Relaxed structures: Fm-3m NbN(100) on I4/mmm MoSi2(001)

1 cell of NbN(100) on 1 of MoSi2(001), with [01-1] along [100]; the film is strained by +2.7% and +2.7% in the plane and −0.7% along its normal. The learned potential PET-MAD placed the film on the substrate, for up to three pairs of terminations. DFT then relaxed up to 6 Å on each side of the interface, with the rest of the substrate held and the rest of the film rigid, and the same atoms of each slab alone.

The interface (3 Mo, 6 N, 6 Nb and 6 Si atoms), relaxed in r2SCAN+rVV10:
21
Lattice="3.1979 0 0 0 3.1979 0 0 0 38.4" pbc="T T F"
Si 1.601 1.596 7.673
Mo 0 3.196 8.912
Si 1.599 1.598 10.168
Si 0 0 11.472
Mo 1.599 1.599 12.743
Si 0 3.198 14.048
Si 1.599 1.599 15.36
Mo 0 0.002 16.675
Si 1.599 1.593 17.874
N 1.599 1.606 19.665
Nb 0 0.021 19.887
Nb 1.598 1.224 21.883
N 3.197 2.84 22.072
N 1.597 1.412 24.078
Nb 3.196 3.071 24.22
Nb 1.595 1.04 26.309
N 3.194 2.639 26.309
N 1.603 1.052 28.454
Nb 0.003 2.648 28.604
Nb 1.6 1.047 30.521
N 0.005 2.649 30.782

The strained slab of Fm-3m NbN(100) alone (6 N and 6 Nb atoms), relaxed in r2SCAN+rVV10:
12
Lattice="3.1979 0 0 0 3.1979 0 0 0 25.6" pbc="T T F"
N 1.6 1.439 7.221
Nb 0.003 3.059 7.521
Nb 1.594 1.201 9.48
N 3.193 2.802 9.601
N 1.594 1.423 11.669
Nb 3.193 3.069 11.805
Nb 1.596 1.028 13.877
N 3.195 2.627 13.877
N 1.605 1.04 16.022
Nb 0.004 2.636 16.172
Nb 1.601 1.035 18.089
N 0.006 2.637 18.35
